Relaxed crystal structures

VCrNi2Si2 (P21/m), relaxed in r2SCAN:
{"group": "P2_1/m", "cell": {"a": 5.885, "b": 3.619, "c": 6.866, "beta": 89.71}, "sites": [["V", "2e", 0.0225, 0.25, 0.6761], ["Cr", "2e", 0.5272, 0.25, 0.8281], ["Ni", "2e", 0.1488, 0.25, 0.058], ["Ni", "2e", 0.6441, 0.25, 0.4385], ["Si", "2e", 0.7724, 0.25, 0.1306], ["Si", "2e", 0.264, 0.25, 0.3773]]}

Fe3Ni5Si6B2 (P1), relaxed in r2SCAN:
{"group": "P1", "cell": {"a": 4.324, "b": 4.325, "c": 8.697, "alpha": 92.31, "beta": 92.01, "gamma": 91.61}, "sites": [["Fe", "1a", 0.144, 0.144, 0.072], ["Ni", "1a", 0.3818, 0.8698, 0.3431], ["Fe", "1a", 0.8628, 0.6631, 0.1978], ["Ni", "1a", 0.6646, 0.39, 0.4385], ["Fe", "1a", 0.1374, 0.1438, 0.5761], ["Ni", "1a", 0.3954, 0.8619, 0.8415], ["Ni", "1a", 0.8649, 0.6673, 0.7038], ["Ni", "1a", 0.6663, 0.3824, 0.9367], ["B", "1a", 0.8725, 0.876, 0.4119], ["Si", "1a", 0.6613, 0.1604, 0.1752], ["Si", "1a", 0.1598, 0.3455, 0.3348], ["Si", "1a", 0.3445, 0.6624, 0.0917], ["B", "1a", 0.8527, 0.8354, 0.9537], ["Si", "1a", 0.6564, 0.1608, 0.6724], ["Si", "1a", 0.1623, 0.3369, 0.835], ["Si", "1a", 0.3369, 0.661, 0.5892]]}

CoNiAlSi (P21), relaxed in r2SCAN:
{"group": "P2_1", "cell": {"a": 4.458, "b": 4.48, "c": 4.492, "beta": 88.68}, "sites": [["Co", "2a", 0.1557, 0.148, 0.9], ["Ni", "2a", 0.3615, 0.8609, 0.3877], ["Al", "2a", 0.8473, 0.8524, 0.5962], ["Si", "2a", 0.6641, 0.1608, 0.093]]}

FeNiSi2 (P21), no spin, relaxed in r2SCAN:
{"group": "P2_1", "cell": {"a": 4.404, "b": 4.432, "c": 4.409, "beta": 90.45}, "sites": [["Fe", "2a", 0.1481, 0.142, 0.8838], ["Ni", "2a", 0.3567, 0.8507, 0.3992], ["Si", "2a", 0.8479, 0.8344, 0.6023], ["Si", "2a", 0.6571, 0.1505, 0.0859]]}
